Relaxed crystal structures

BiCuCl2F2 (C2/c), relaxed in r2SCAN:
{"group": "I2/a", "cell": {"a": 5.987, "b": 11.974, "c": 6.942, "beta": 91.8}, "sites": [["Cu", "4e", 0.25, 0.1632, 0], ["Bi", "4e", 0.25, 0.5964, 0], ["Cl", "8f", 0.9675, 0.1881, 0.1682], ["F", "8f", 0.4122, 0.0475, 0.3516]]}

AgBi2CuCl8 (P2/c), relaxed in r2SCAN:
{"group": "P2/c", "cell": {"a": 6.562, "b": 13.52, "c": 6.607, "beta": 90.06}, "sites": [["Cu", "2e", 0, 0.1293, 0.25], ["Ag", "2f", 0.5, 0.3668, 0.25], ["Bi", "2e", 0, 0.6263, 0.25], ["Bi", "2f", 0.5, 0.8817, 0.25], ["Cl", "4g", 0.1725, 0.2033, 0.9892], ["Cl", "4g", 0.2731, 0.0457, 0.4125], ["Cl", "4g", 0.6772, 0.7125, 0.4509], ["Cl", "4g", 0.779, 0.5392, 0.9377]]}

BiCuCl4 (P4122), relaxed in r2SCAN:
{"group": "P4_122", "cell": {"a": 7.699, "c": 10.913}, "sites": [["Bi", "4b", 0.5, 0.2014, 0], ["Cu", "4c", 0.2608, 0.2608, 0.375], ["Cl", "8d", 0.2505, -0.0212, 0.0016], ["Cl", "8d", 0.2472, 0.4954, 1.0019]]}

BiAuCl4 (P4122), relaxed in r2SCAN:
{"group": "P4_122", "cell": {"a": 9.939, "c": 8.574}, "sites": [["Bi", "4b", 0.5, 0.2501, 0], ["Au", "4a", 0, 0.3035, 0], ["Cl", "8d", 0.3019, 1.0535, 1.0107], ["Cl", "8d", 0.307, 0.4411, 0.0535]]}

BiCuCl4 (P21/c), relaxed in r2SCAN:
{"group": "P2_1/c", "cell": {"a": 7.376, "b": 6.56, "c": 13.756, "beta": 92.56}, "sites": [["Bi", "4e", 0.1415, 0.993, 0.372], ["Cu", "4e", 0.6469, 0.2284, 0.9038], ["Cl", "4e", 0.6686, 0.1802, 0.0635], ["Cl", "4e", 0.8109, 0.6639, 0.9556], ["Cl", "4e", 0.904, 0.1645, 0.8227], ["Cl", "4e", 0.418, 0.3139, 0.8042]]}

BiCuBr4 (P4122), relaxed in r2SCAN:
{"group": "P4_122", "cell": {"a": 8.098, "c": 11.441}, "sites": [["Bi", "4b", 0.5, 0.2052, 0], ["Cu", "4c", 0.2586, 0.2586, 0.375], ["Br", "8d", 0.2455, 0.9832, 0.0011], ["Br", "8d", 0.2446, 0.4931, 0.0036]]}

BiCuBr4 (P-1), relaxed in r2SCAN:
{"group": "P-1", "cell": {"a": 8.145, "b": 7.132, "c": 6.867, "alpha": 100.34, "beta": 107.74, "gamma": 89.57}, "sites": [["Bi", "2i", 0.1627, 0.2571, 0.004], ["Cu", "2i", 0.7128, 0.3217, 0.3313], ["Br", "2i", 0.188, 0.6256, 0.2694], ["Br", "2i", 0.6721, 0.6348, 0.2542], ["Br", "2i", 0.9367, 0.1259, 0.2532], ["Br", "2i", 0.4522, 0.1289, 0.2597]]}

BiCuBr4 (I41/a), relaxed in r2SCAN:
{"group": "I4_1/a", "origin": 2, "cell": {"a": 6.757, "c": 14.495}, "sites": [["Cu", "4a", 0, 0.25, 0.125], ["Bi", "4b", 0, 0.25, 0.625], ["Br", "16f", 0.167, 0.9799, 0.2045]]}
